Relaxed point defects in HgSe31ZnMg30 (P4mm)

Each is one defect in a periodic cell, named by the atoms that it adds and removes. Nearby atoms may have rearranged, and its site needn't be the most stable one. Unless it was free, the lattice is the bulk crystal's, which may come from another functional.

Hg in place of one Zn atom (Hg2Mg30Se31, charge -1, atomic moments summing to 0.7 μB), relaxed in r2SCAN+rVV10:
63
Lattice="0 0 10.8921 10.9035 0 0 0 10.9035 0" pbc="T T T"
Hg 10.88 10.883 1.46
Mg 2.695 2.698 2.725
Se 5.445 2.744 2.686
Mg 8.196 2.696 2.725
Se 10.899 2.775 2.688
Se 2.74 5.448 2.686
Mg 5.445 5.449 2.72
Se 8.151 5.448 2.688
Mg 10.896 5.443 2.723
Se 10.896 8.102 2.699
Mg 2.693 8.199 2.726
Se 5.444 8.155 2.687
Mg 8.196 8.199 2.727
Se 2.771 10.902 2.688
Mg 5.439 10.9 2.723
Se 8.099 10.899 2.699
Mg 2.591 0.002 5.429
Se 5.451 0.001 5.426
Mg 10.901 2.595 5.429
Se 2.738 2.742 5.429
Mg 5.447 2.707 5.43
Se 8.161 2.739 5.428
Mg 2.703 5.452 5.43
Se 5.448 5.452 5.431
Mg 8.194 5.451 5.43
Se 10.901 5.454 5.426
Se 2.734 8.166 5.428
Mg 5.447 8.197 5.431
Se 8.159 8.164 5.429
Mg 10.898 8.305 5.423
Mg 8.303 10.902 5.423
Se 10.898 10.9 5.491
Mg 5.458 0.006 8.141
Mg 2.7 2.704 8.13
Mg 8.207 2.706 8.132
Mg 0.002 5.462 8.141
Mg 5.452 5.457 8.142
Mg 2.702 8.21 8.132
Mg 8.203 8.207 8.133
Se 2.817 0.004 8.167
Se 8.111 0.003 8.184
Se 0 2.82 8.167
Se 5.454 2.754 8.172
Se 2.749 5.458 8.172
Se 8.155 5.456 8.173
Se -0.001 8.116 8.183
Se 5.452 8.158 8.174
Hg 0.018 0.023 9.314
Mg 2.849 0.002 10.863
Se 5.446 0 10.883
Se 2.684 2.688 10.875
Mg 5.449 2.727 10.873
Se 8.217 2.683 10.876
Mg 10.902 2.852 10.863
Mg 8.172 5.45 10.877
Mg 2.722 5.452 10.873
Se 5.447 5.452 10.877
Se 10.899 5.45 10.883
Mg 10.897 8.046 10.887
Se 2.68 8.22 10.877
Mg 5.447 8.176 10.877
Se 8.212 8.215 10.877
Mg 8.042 10.901 10.887

Hg in place of one Se atom (Hg2Mg30Se30Zn, charge +2), relaxed in r2SCAN+rVV10:
63
Lattice="0 0 10.8921 10.9035 0 0 0 10.9035 0" pbc="T T T"
Mg 5.443 2.734 0.004
Se 5.433 5.447 0.001
Mg 2.726 5.453 0.006
Mg 5.443 8.16 0.006
Se 8.193 8.221 0.004
Se 2.675 2.646 0.064
Se 2.677 8.258 0.058
Se 5.349 10.9 0.052
Hg 10.755 0.015 0.829
Se 8.267 -0.001 2.657
Se 0.055 2.745 2.686
Se 5.409 2.661 2.715
Mg 8.226 2.694 2.731
Mg 2.746 2.912 2.744
Se 8.174 5.446 2.704
Mg 0.009 5.457 2.723
Se 2.768 5.458 2.723
Mg 5.487 5.451 2.733
Mg 2.737 8.016 2.747
Se 0.055 8.146 2.684
Se 5.409 8.238 2.722
Mg 8.236 8.205 2.731
Mg 5.697 10.9 2.736
Hg 1.964 0.028 2.871
Se 0.06 0 5.354
Se 2.733 2.68 5.427
Se 8.188 2.712 5.441
Mg 10.898 2.7 5.412
Se 5.451 5.45 5.448
Mg 8.188 5.453 5.436
Se 2.722 8.227 5.433
Se 8.191 8.191 5.439
Mg 10.897 8.2 5.401
Se 5.423 10.902 5.41
Mg 8.232 10.901 5.39
Mg 5.468 2.728 5.45
Se 0.024 5.446 5.472
Mg 2.738 5.455 5.468
Mg 5.466 8.172 5.451
Mg 2.764 10.902 5.706
Zn 10.883 -0.001 7.802
Mg 10.896 5.456 8.138
Mg 5.464 10.9 8.148
Se 2.671 -0.001 8.244
Se 0.013 2.571 8.224
Mg 2.724 2.722 8.184
Se 5.441 2.71 8.186
Mg 8.184 2.714 8.159
Se 2.707 5.447 8.191
Mg 5.465 5.446 8.16
Se 8.198 5.449 8.173
Mg 2.723 8.175 8.183
Se 5.439 8.184 8.185
Mg 8.183 8.183 8.16
Se 0.009 8.33 8.227
Se 8.218 10.897 8.191
Mg 2.768 0 10.791
Se 0.004 5.451 10.836
Mg 7.92 10.898 10.847
Se 8.202 2.675 10.89
Mg 10.89 2.88 10.878
Mg 8.156 5.451 10.886
Mg 10.885 8.031 10.887

Hg in place of one Se atom (Hg2Mg30Se30Zn, charge +4), loosely relaxed in r2SCAN+rVV10:
63
Lattice="0 0 10.8921 10.9035 0 0 0 10.9035 0" pbc="T T T"
Hg 5.518 10.901 0.07
Se 2.852 0.021 2.575
Hg 10.889 0.014 2.639
Se 0.009 2.629 2.598
Se 5.458 2.707 2.64
Se 5.438 8.208 2.631
Se 10.892 8.279 2.602
Se 8.033 10.887 2.571
Mg 2.758 2.746 2.704
Mg 8.149 2.737 2.704
Mg 10.899 5.45 2.701
Se 2.682 5.459 2.66
Mg 5.449 5.458 2.717
Se 8.215 5.452 2.661
Mg 2.749 8.179 2.7
Mg 8.135 8.157 2.704
Mg 5.432 0.006 2.971
Mg 2.705 0.004 5.408
Mg 0.005 2.708 5.442
Se 2.72 2.707 5.406
Mg 5.455 2.745 5.435
Se 8.193 2.697 5.404
Mg 8.174 5.447 5.411
Se 0 5.451 5.405
Mg 2.728 5.454 5.409
Se 5.451 5.451 5.415
Se 2.713 8.206 5.402
Mg 5.447 8.155 5.426
Se 8.18 8.196 5.405
Mg 10.898 8.193 5.434
Mg 8.197 10.896 5.438
Se 10.901 10.898 5.403
Se 5.454 10.902 5.461
Zn 0.017 0.005 7.841
Mg 5.447 0.001 7.988
Mg 2.728 2.73 8.117
Mg 8.176 2.716 8.122
Mg 5.451 5.447 8.115
Mg 0 5.493 8.106
Mg 2.726 8.183 8.117
Mg 8.167 8.174 8.119
Se 2.731 0.007 8.227
Se 10.901 2.518 8.244
Se 5.458 2.688 8.208
Se 8.215 5.445 8.158
Se 2.687 5.453 8.156
Se 5.445 8.214 8.209
Se 10.9 8.375 8.234
Se 8.168 10.892 8.232
Mg 2.649 0.009 10.831
Mg 0.009 2.918 10.836
Se 0.001 5.452 10.843
Mg 0.007 7.989 10.838
Mg 8.359 10.898 10.826
Se 2.718 2.642 10.86
Se 8.204 2.62 10.868
Mg 5.45 2.939 10.858
Mg 8.186 5.444 10.853
Mg 2.727 5.458 10.853
Se 5.459 5.451 10.86
Mg 5.438 7.962 10.858
Se 2.701 8.281 10.863
Se 8.198 8.271 10.864

Hg in place of one Se atom (Hg2Mg30Se30Zn, charge -2), relaxed in r2SCAN+rVV10:
63
Lattice="0 0 10.8921 10.9035 0 0 0 10.9035 0" pbc="T T T"
Mg 8.172 5.466 0.006
Mg 10.857 8.084 0.01
Se 2.696 8.205 0.017
Mg 5.429 8.231 0.027
Se 8.156 8.175 0
Mg 8.401 10.901 0.002
Hg 0.313 10.86 0.827
Mg 2.826 2.711 2.584
Se 8.064 0.004 2.73
Se 0.037 2.713 2.66
Mg 8.233 2.669 2.706
Se 5.518 2.843 2.705
Se 2.733 5.441 2.717
Se 8.134 5.438 2.714
Mg 10.868 5.384 2.708
Mg 5.443 5.514 2.726
Se 10.791 7.992 2.708
Se 5.378 8.214 2.734
Mg 8.155 8.228 2.736
Hg 2.507 10.853 2.651
Mg 5.365 0.124 2.761
Mg 2.542 8.136 2.862
Mg 0.031 2.629 5.38
Se 2.743 2.692 5.412
Mg 5.466 2.723 5.423
Se 8.2 2.72 5.44
Mg 2.719 5.394 5.448
Mg 8.189 5.436 5.424
Se 10.895 5.402 5.447
Mg 10.893 8.205 5.385
Mg 2.721 10.764 5.379
Mg 8.233 10.885 5.396
Se 5.463 0.007 5.498
Se 5.461 5.455 5.457
Mg 5.43 8.193 5.452
Se 8.159 8.153 5.463
Se 2.715 8.059 5.566
Se 0.003 10.872 5.597
Mg 2.714 2.731 8.107
Mg 8.192 2.707 8.148
Mg 10.894 5.436 8.138
Se 2.718 5.46 8.148
Zn 10.821 10.879 8.127
Se 2.701 0.008 8.217
Mg 5.446 0.019 8.175
Se 8.16 0.004 8.173
Se 10.898 2.72 8.187
Se 5.458 2.762 8.152
Mg 5.433 5.474 8.165
Se 8.158 5.451 8.163
Mg 2.681 8.187 8.217
Se 5.437 8.178 8.19
Mg 8.161 8.198 8.175
Se 10.87 8.154 8.208
Mg 2.97 0.199 10.84
Se 2.755 2.891 10.767
Se 10.89 5.447 10.847
Se 5.549 0.04 10.857
Se 8.209 2.744 10.867
Mg 0.02 2.814 10.853
Mg 5.487 2.765 10.879
Mg 2.738 5.532 10.866
Se 5.461 5.496 10.88

Hg in place of one Se atom (Hg2Mg30Se30Zn, charge -4, atomic moments summing to 0.8 μB), loosely relaxed in r2SCAN+rVV10:
63
Lattice="0 0 10.8921 10.9035 0 0 0 10.9035 0" pbc="T T T"
Mg 8.154 5.423 0.013
Se 10.871 5.433 0.024
Se 5.454 5.451 0.008
Se 8.069 8.099 0.012
Mg 5.403 8.169 0.02
Se 5.378 -0.001 0.055
Mg 10.84 8.17 0.093
Mg 8.353 10.844 0.088
Hg 0.109 10.846 0.465
Hg 2.293 10.888 2.44
Mg 8.23 2.642 2.709
Mg 2.692 2.748 2.664
Se 5.451 2.765 2.726
Se 2.754 5.442 2.715
Se 8.107 5.432 2.737
Mg 5.44 5.463 2.728
Mg 2.605 8.135 2.738
Se 5.405 8.175 2.748
Mg 8.207 8.235 2.731
Mg 5.385 0.027 2.778
Se 10.885 2.821 2.799
Mg 10.861 5.417 2.777
Se 10.834 7.993 2.822
Se 8.028 10.891 2.787
Mg 2.693 10.869 5.258
Mg 0.008 2.645 5.443
Mg 5.448 2.704 5.444
Se 2.753 2.765 5.437
Mg 2.696 5.44 5.437
Mg 8.203 5.447 5.446
Se 5.458 5.451 5.448
Se 5.477 10.902 5.432
Mg 8.285 10.895 5.43
Se 8.154 2.738 5.452
Se 10.893 5.456 5.47
Se 2.735 8.109 5.478
Mg 5.435 8.199 5.462
Se 8.144 8.159 5.472
Mg 10.896 8.251 5.469
Se 0.021 10.9 5.692
Se 2.96 0.008 8
Mg 2.7 2.724 8.113
Se 10.897 2.906 8.134
Se 2.766 5.466 8.129
Mg 5.522 0.01 8.16
Se 8.116 0 8.207
Mg 8.215 2.698 8.172
Se 5.472 2.771 8.156
Se 8.133 5.449 8.168
Mg 5.451 5.463 8.179
Mg 10.902 5.494 8.169
Se 5.463 8.15 8.173
Se 10.888 8.068 8.204
Mg 2.675 8.218 8.165
Mg 8.214 8.208 8.193
Zn 0.095 0.144 8.681
Mg 2.699 0.111 10.564
Se 2.787 2.867 10.787
Mg 2.729 5.472 10.835
Se 2.755 8.069 10.845
Mg 0.025 2.669 10.885
Mg 5.447 2.731 10.889
Se 8.114 2.745 10.884

Hg in place of one Se atom (Hg2Mg30Se30Zn, charge +1, atomic moments summing to 0.4 μB), relaxed in r2SCAN+rVV10:
63
Lattice="0 0 10.8921 10.9035 0 0 0 10.9035 0" pbc="T T T"
Se 2.691 2.694 0.043
Mg 5.436 2.734 0.014
Se 8.173 2.719 0.012
Se 5.431 5.448 0.01
Mg 2.729 5.451 0.002
Mg 8.147 5.451 0.005
Se 2.694 8.21 0.037
Mg 5.44 8.162 0.013
Se 8.169 8.179 0.013
Se 5.392 10.9 0.054
Hg 10.851 0.003 0.686
Hg 2.09 0.007 2.742
Se 8.232 0 2.705
Se 5.401 2.671 2.734
Mg 8.229 2.68 2.737
Se 0.053 2.751 2.682
Se 8.171 5.45 2.72
Mg 0.007 5.457 2.723
Se 2.767 5.454 2.727
Mg 5.484 5.451 2.74
Se 0.061 8.151 2.675
Se 5.408 8.227 2.734
Mg 8.241 8.223 2.735
Mg 2.734 2.895 2.755
Mg 2.738 8.022 2.757
Mg 5.661 10.901 2.766
Se 0.022 0.002 5.376
Mg 8.216 0 5.403
Mg 10.896 2.691 5.404
Mg 8.182 5.454 5.444
Se 8.186 8.178 5.448
Mg 10.898 8.212 5.391
Se 5.433 10.901 5.446
Se 2.722 2.722 5.451
Mg 5.456 2.725 5.462
Se 8.181 2.727 5.452
Se 0.011 5.45 5.472
Mg 2.73 5.454 5.477
Se 5.45 5.451 5.456
Se 2.72 8.184 5.456
Mg 5.459 8.175 5.46
Mg 2.743 -0.001 5.562
Zn 10.864 0.003 7.813
Mg 10.893 5.456 8.139
Se 2.669 0 8.205
Se 10.902 2.591 8.228
Mg 2.716 2.722 8.188
Se 5.439 2.716 8.19
Mg 8.177 2.711 8.175
Se 2.704 5.447 8.192
Mg 5.457 5.447 8.171
Se 8.19 5.45 8.177
Mg 2.718 8.175 8.183
Se 5.439 8.18 8.188
Mg 8.179 8.187 8.172
Se -0.001 8.313 8.222
Mg 5.455 10.901 8.166
Se 8.2 10.898 8.192
Mg 2.781 0 10.787
Se -0.001 5.451 10.839
Mg 10.876 2.87 10.884
Mg 10.873 8.038 10.881
Mg 8.057 10.899 10.881

Hg in place of one Se atom (Hg2Mg30Se30Zn, charge -1, atomic moments summing to 0.4 μB), relaxed in r2SCAN+rVV10:
63
Lattice="0 0 10.8921 10.9035 0 0 0 10.9035 0" pbc="T T T"
Se 5.486 0.023 0.025
Mg 5.458 2.753 0.01
Mg 8.161 5.459 0.007
Mg 5.433 8.199 0.027
Se 8.154 8.165 0
Mg 8.328 10.9 0.024
Hg 0.235 10.89 0.754
Hg 2.49 10.881 2.644
Se 8.092 0.002 2.738
Se 0.023 2.741 2.664
Mg 8.224 2.675 2.717
Mg 2.766 2.78 2.666
Se 5.482 2.783 2.726
Se 2.744 5.448 2.718
Mg 10.88 5.434 2.705
Mg 5.466 5.481 2.734
Se 8.152 5.451 2.718
Se 10.852 8.087 2.68
Se 5.398 8.208 2.741
Mg 8.193 8.229 2.73
Mg 5.444 0.062 2.815
Mg 2.635 8.102 2.801
Mg 0.019 2.663 5.377
Se 2.735 2.726 5.45
Mg 5.46 2.721 5.442
Mg 8.188 5.442 5.43
Mg 0.001 8.211 5.373
Mg 2.767 10.836 5.415
Mg 8.236 10.893 5.399
Se 5.475 0 5.53
Se 8.196 2.724 5.45
Mg 2.726 5.424 5.46
Se 10.902 5.432 5.452
Se 5.461 5.452 5.462
Se 2.723 8.108 5.522
Mg 5.445 8.183 5.459
Se 8.176 8.164 5.459
Se 0.029 10.889 5.465
Zn 10.834 10.88 7.934
Mg 2.708 2.734 8.142
Mg 10.894 5.44 8.136
Se 2.656 0.002 8.2
Mg 5.455 0.011 8.203
Se 5.451 2.736 8.173
Mg 8.182 2.71 8.16
Se 10.892 2.666 8.198
Se 8.17 5.45 8.167
Se 2.715 5.451 8.159
Mg 5.44 5.463 8.172
Mg 2.695 8.171 8.193
Se 5.439 8.187 8.194
Mg 8.165 8.189 8.175
Se 10.881 8.216 8.203
Se 8.21 10.901 8.19
Mg 2.894 0.09 10.796
Se 2.726 2.811 10.819
Se 10.894 5.455 10.841
Se 8.184 2.742 10.88
Mg 10.892 2.844 10.87
Mg 2.739 5.485 10.864
Se 5.451 5.474 10.887
Mg 10.858 8.075 10.884
Se 2.703 8.169 10.882

Zn in place of one Mg atom (HgMg29Se31Zn2, charge -2), relaxed in r2SCAN+rVV10:
63
Lattice="0 0 10.8921 10.9035 0 0 0 10.9035 0" pbc="T T T"
Zn 2.652 0.288 0.032
Mg 5.493 2.736 0.032
Se 8.237 2.665 0.008
Mg 0.165 2.799 0.037
Se 2.835 2.979 0.009
Mg 8.151 5.399 0.029
Mg 2.745 5.57 0.029
Se 8.057 8.09 0.01
Se 2.639 8.174 0
Mg 5.354 8.205 0.032
Mg 10.745 8.046 0.054
Mg 8.193 10.783 0.065
Hg 0.119 10.796 0.187
Mg 8.24 2.645 2.732
Mg 2.718 2.686 2.725
Se 0.022 2.767 2.689
Se 5.485 2.765 2.748
Mg 0.01 5.423 2.742
Se 8.158 5.425 2.741
Mg 5.447 5.453 2.736
Se 5.431 8.14 2.746
Se 10.877 8.06 2.729
Mg 8.203 8.21 2.736
Mg 2.651 8.281 2.715
Mg 5.435 10.9 2.746
Se 8.059 10.879 2.73
Se 2.832 0.028 2.828
Se 2.75 5.475 2.761
Mg 2.723 0.021 5.411
Mg 0.038 2.671 5.383
Mg 8.188 5.432 5.447
Mg 2.73 5.477 5.447
Mg 5.43 8.191 5.448
Mg 10.893 8.196 5.389
Mg 8.208 10.881 5.4
Se 10.879 10.898 5.384
Se 5.512 0.005 5.523
Mg 5.471 2.713 5.453
Se 8.212 2.716 5.478
Se 2.743 2.777 5.475
Se 5.474 5.448 5.483
Se 10.897 5.42 5.502
Se 8.166 8.149 5.471
Se 2.713 8.167 5.474
Zn 0.013 10.889 7.813
Se 2.68 0.02 8.05
Se 0.029 2.622 8.237
Mg 2.745 2.718 8.201
Se 5.484 2.732 8.184
Mg 8.212 2.682 8.196
Mg 0.012 5.434 8.157
Mg 5.444 5.45 8.189
Se 8.189 5.425 8.178
Se 2.716 5.477 8.158
Mg 2.695 8.234 8.201
Se 5.437 8.168 8.178
Mg 8.163 8.175 8.191
Se 10.873 8.246 8.189
Mg 5.425 10.9 8.184
Se 8.24 10.88 8.207
Se 10.863 5.438 10.833
Se 5.38 0.02 10.853
Se 5.481 5.473 10.888

Zn in place of one Mg atom (HgMg29Se31Zn2, charge -4), loosely relaxed in r2SCAN+rVV10:
63
Lattice="0 0 10.8921 10.9035 0 0 0 10.9035 0" pbc="T T T"
Mg 2.747 5.428 0.012
Se 5.49 5.381 0.004
Mg 8.16 5.366 0.008
Se 2.747 7.979 0.014
Se 8.034 8.04 0.018
Mg 5.377 8.138 0.028
Mg 8.267 10.746 0.037
Se 5.405 10.873 0.026
Zn 2.648 0.027 0.075
Mg 10.795 8.071 0.186
Mg 2.664 2.645 2.684
Mg 8.222 2.638 2.691
Se 5.455 2.75 2.71
Se 10.891 2.747 2.656
Mg 0.001 5.421 2.742
Mg 5.434 5.439 2.725
Se 8.138 5.423 2.734
Mg 8.206 8.218 2.734
Mg 2.625 8.279 2.696
Se 8.093 10.877 2.738
Se 2.747 5.434 2.757
Se 5.429 8.123 2.755
Se 10.87 8.054 2.821
Mg 5.437 10.887 2.755
Se 2.809 0.01 2.901
Mg 0.009 2.7 5.337
Mg 5.442 2.702 5.42
Se 8.161 2.746 5.425
Se 2.74 2.784 5.436
Mg 2.706 5.47 5.445
Mg 8.194 5.451 5.443
Se 10.888 5.489 5.442
Mg 8.23 10.897 5.433
Mg 2.695 0.014 5.459
Se 5.538 0.004 5.457
Se 5.464 5.449 5.452
Se 2.726 8.155 5.47
Mg 5.429 8.203 5.457
Se 8.156 8.159 5.473
Mg 10.898 8.27 5.47
Se 10.865 0.056 5.675
Se 2.841 0.037 8.034
Se 10.879 3.04 8.033
Mg 8.186 2.713 8.147
Se 2.745 5.489 8.14
Mg 5.426 0.015 8.182
Se 8.03 0.016 8.198
Mg 2.689 2.724 8.158
Se 5.444 2.78 8.15
Mg 5.429 5.476 8.18
Se 8.129 5.472 8.16
Mg 10.901 5.623 8.159
Se 5.428 8.152 8.169
Mg 8.174 8.236 8.204
Se 10.872 8.222 8.231
Mg 2.67 8.277 8.227
Zn 0.029 0.4 8.254
Mg 0.063 2.638 10.7
Hg 0.115 10.684 10.843
Mg 5.436 2.665 10.876
Se 8.197 2.653 10.862
Se 2.749 2.86 10.863
Se 10.848 5.42 10.887

Zn in place of one Mg atom (HgMg29Se31Zn2, charge -1, atomic moments summing to 0.5 μB), relaxed in r2SCAN+rVV10:
63
Lattice="0 0 10.8921 10.9035 0 0 0 10.9035 0" pbc="T T T"
Zn 2.796 0.019 -0.001
Mg 5.436 2.731 0.02
Se 8.196 2.703 0.002
Se 2.728 2.802 0.003
Mg 8.162 5.449 0.021
Mg 2.748 5.464 0.017
Mg 10.891 8.045 0.002
Mg 5.428 8.179 0.021
Se 8.177 8.186 0.004
Mg 8.123 10.892 0.072
Hg 0.139 10.89 0.681
Mg 5.431 -0.001 2.74
Mg 2.693 2.673 2.727
Mg 8.209 2.675 2.736
Se 5.454 2.76 2.729
Se 10.899 2.772 2.671
Mg 0.005 5.445 2.716
Se 8.161 5.448 2.726
Se 2.743 5.451 2.737
Mg 5.447 5.453 2.728
Se 5.447 8.144 2.728
Se 10.901 8.107 2.68
Mg 2.688 8.231 2.724
Mg 8.213 8.224 2.734
Se 8.056 10.901 2.732
Se 2.807 0.002 2.792
Mg 2.703 0.005 5.422
Mg 8.206 0.001 5.403
Se 10.886 -0.001 5.375
Mg 0.01 2.684 5.375
Mg 5.449 2.719 5.441
Mg 2.725 5.456 5.439
Mg 8.182 5.453 5.439
Mg 0.005 8.214 5.37
Mg 5.449 8.188 5.438
Se 5.48 0.002 5.516
Se 2.724 2.747 5.47
Se 8.189 2.73 5.471
Se 10.897 5.446 5.478
Se 5.463 5.453 5.468
Se 2.722 8.167 5.47
Se 8.185 8.177 5.465
Zn 0.01 0.001 7.798
Mg 0.005 5.451 8.139
Se 2.638 -0.001 8.159
Mg 5.44 0 8.17
Se 10.902 2.639 8.219
Mg 2.714 2.706 8.192
Se 5.454 2.723 8.18
Mg 8.186 2.707 8.182
Se 8.185 5.448 8.178
Se 2.719 5.453 8.163
Mg 5.447 5.451 8.168
Mg 2.713 8.197 8.189
Se 5.455 8.181 8.179
Mg 8.184 8.19 8.18
Se 10.894 8.267 8.214
Se 8.277 10.899 8.247
Se 5.404 0.002 10.843
Se 10.878 5.449 10.826
Mg 0.024 2.857 10.89
Se 5.476 5.457 10.876
Se 2.703 8.129 10.889

Zn in place of one Mg atom (HgMg29Se31Zn2, charge -3, atomic moments summing to 0.5 μB), loosely relaxed in r2SCAN+rVV10:
63
Lattice="0 0 10.8921 10.9035 0 0 0 10.9035 0" pbc="T T T"
Mg 5.475 2.708 0.015
Se 2.801 2.944 0.005
Se 5.489 5.437 0.005
Mg 8.16 5.394 0.018
Mg 2.753 5.521 0.024
Se 2.689 8.102 0.005
Se 8.06 8.087 0.013
Mg 5.368 8.184 0.026
Mg 8.25 10.779 0.022
Zn 2.701 0.194 0.084
Mg 10.77 8.058 0.109
Mg 8.234 2.643 2.722
Mg 2.694 2.671 2.717
Se 0.008 2.762 2.685
Se 5.475 2.763 2.733
Se 8.153 5.426 2.736
Mg 5.446 5.451 2.734
Se 5.432 8.136 2.746
Mg 8.205 8.214 2.737
Mg 2.643 8.285 2.709
Mg 5.444 10.898 2.745
Se 8.096 10.878 2.711
Mg 0.011 5.43 2.751
Se 2.754 5.464 2.762
Se 10.874 8.071 2.768
Se 2.823 0.025 2.872
Mg 2.713 0.015 5.439
Mg 0.031 2.681 5.391
Mg 5.464 2.705 5.445
Mg 8.193 5.438 5.447
Mg 10.9 8.219 5.427
Mg 8.218 10.886 5.407
Se 5.528 0.001 5.466
Se 10.871 0.008 5.543
Se 8.197 2.729 5.457
Se 2.748 2.781 5.464
Se 5.472 5.446 5.465
Se 10.893 5.438 5.469
Mg 2.722 5.472 5.451
Se 8.164 8.149 5.468
Se 2.726 8.156 5.466
Mg 5.433 8.196 5.451
Se 2.79 0.021 8.04
Zn 0.005 0.072 8.042
Mg 5.422 0.006 8.173
Mg 2.716 2.708 8.195
Mg 8.206 2.686 8.179
Se 0.007 2.823 8.174
Se 5.465 2.763 8.176
Se 8.158 5.44 8.174
Mg 0.007 5.484 8.156
Se 2.74 5.478 8.155
Mg 5.44 5.461 8.183
Mg 2.683 8.247 8.204
Se 5.433 8.152 8.174
Mg 8.171 8.203 8.191
Se 10.872 8.153 8.194
Se 8.071 10.898 8.185
Hg 0.176 10.771 10.819
Se 5.396 0.005 10.89
Se 8.239 2.662 10.89
Mg 0.124 2.783 10.884
Se 10.858 5.443 10.88

Zn in place of one Hg atom (Mg30Se31Zn2, charge +2), loosely relaxed in r2SCAN+rVV10:
63
Lattice="0 0 10.8921 10.9035 0 0 0 10.9035 0" pbc="T T T"
Se 2.609 0 2.631
Se 10.901 2.594 2.628
Se 10.895 8.301 2.626
Se 8.29 10.897 2.63
Mg 2.723 2.724 2.694
Se 5.448 2.699 2.677
Mg 8.172 2.721 2.692
Se 2.694 5.449 2.676
Mg 5.447 5.448 2.7
Se 8.197 5.447 2.676
Mg 10.897 5.435 2.701
Mg 2.722 8.174 2.692
Se 5.445 8.194 2.676
Mg 8.167 8.17 2.693
Mg 5.441 10.897 2.701
Zn 10.899 10.896 2.924
Se 2.707 2.708 5.408
Mg 5.445 2.731 5.414
Se 8.186 2.704 5.406
Mg 10.899 2.715 5.411
Mg 2.73 5.446 5.414
Se 5.446 5.446 5.412
Mg 8.162 5.444 5.412
Se 10.898 5.444 5.403
Se 2.703 8.186 5.407
Mg 5.444 8.162 5.411
Se 8.183 8.183 5.408
Mg 10.893 8.172 5.411
Mg 2.715 10.9 5.412
Se 5.443 10.898 5.408
Mg 8.17 10.894 5.411
Se 10.895 10.896 5.393
Zn 0.002 -0.001 7.868
Mg 2.717 2.717 8.127
Se 5.445 2.696 8.148
Mg 8.172 2.716 8.128
Se 2.697 5.445 8.148
Mg 5.444 5.443 8.125
Se 8.191 5.442 8.148
Mg 10.896 5.45 8.117
Mg 2.715 8.172 8.128
Se 5.442 8.193 8.148
Mg 8.169 8.169 8.128
Mg 5.451 10.897 8.119
Se 10.898 2.618 8.203
Se 10.893 8.286 8.198
Se 2.608 10.897 8.207
Se 8.295 10.894 8.201
Se 2.664 2.663 10.857
Mg 5.45 2.735 10.858
Se 8.232 2.658 10.857
Mg 10.9 2.901 10.855
Se 5.447 5.447 10.859
Mg 8.157 5.442 10.859
Se 10.897 5.446 10.861
Mg 2.735 5.45 10.858
Mg 10.895 7.99 10.853
Se 2.658 8.233 10.857
Mg 5.442 8.158 10.859
Se 8.231 8.23 10.858
Mg 2.9 10.9 10.858
Se 5.443 10.898 10.857
Mg 7.988 10.895 10.857

Zn in place of one Hg atom (Mg30Se31Zn2, charge -2), loosely relaxed in r2SCAN+rVV10:
63
Lattice="0 0 10.8921 10.9035 0 0 0 10.9035 0" pbc="T T T"
Mg 10.864 8.071 0.04
Mg 8.075 10.863 0.039
Zn 10.679 10.664 1.388
Se -0.001 2.7 2.653
Mg 2.684 2.684 2.666
Se 5.449 2.743 2.67
Mg 8.217 2.678 2.695
Se 2.744 5.447 2.67
Mg 5.443 5.442 2.693
Se 8.148 5.441 2.692
Mg 10.897 5.402 2.698
Se 5.439 8.147 2.693
Mg 2.677 8.215 2.696
Mg 8.2 8.2 2.731
Se 2.701 10.902 2.656
Mg 5.405 10.897 2.698
Se 10.891 8.089 2.754
Se 8.094 10.891 2.751
Mg 2.633 0.014 5.373
Se 5.484 0.005 5.392
Mg 8.292 0.006 5.447
Mg 0.014 2.633 5.37
Mg 5.463 2.707 5.405
Se 8.17 2.742 5.409
Se 2.759 2.759 5.38
Se 0.006 5.487 5.394
Mg 2.707 5.463 5.405
Se 5.462 5.461 5.409
Mg 8.21 5.458 5.425
Se 2.744 8.172 5.409
Mg 5.458 8.209 5.426
Se 8.176 8.176 5.447
Mg 0.007 8.29 5.447
Se 0.016 0.014 5.782
Se 2.962 0.022 8.059
Mg 5.542 0.022 8.143
Mg 2.721 2.72 8.088
Mg 8.245 2.725 8.123
Se 5.486 2.779 8.144
Se 0.022 2.966 8.052
Mg 0.02 5.547 8.143
Se 2.777 5.488 8.144
Mg 5.473 5.475 8.134
Mg 2.724 8.245 8.123
Se 8.159 0.019 8.242
Se 8.161 5.478 8.157
Se 0.019 8.168 8.24
Se 5.477 8.163 8.157
Mg 8.226 8.227 8.16
Zn 0.223 0.236 8.809
Mg 2.539 0.034 10.724
Mg 0.034 2.532 10.719
Se 2.726 2.726 10.824
Mg 5.453 2.694 10.848
Mg 2.694 5.453 10.849
Se 8.223 2.672 10.86
Se 5.445 5.445 10.863
Mg 8.187 5.422 10.872
Se 10.895 5.403 10.888
Se 2.672 8.222 10.859
Mg 5.423 8.186 10.872
Se 8.158 8.158 10.891
Se 5.404 10.894 10.888
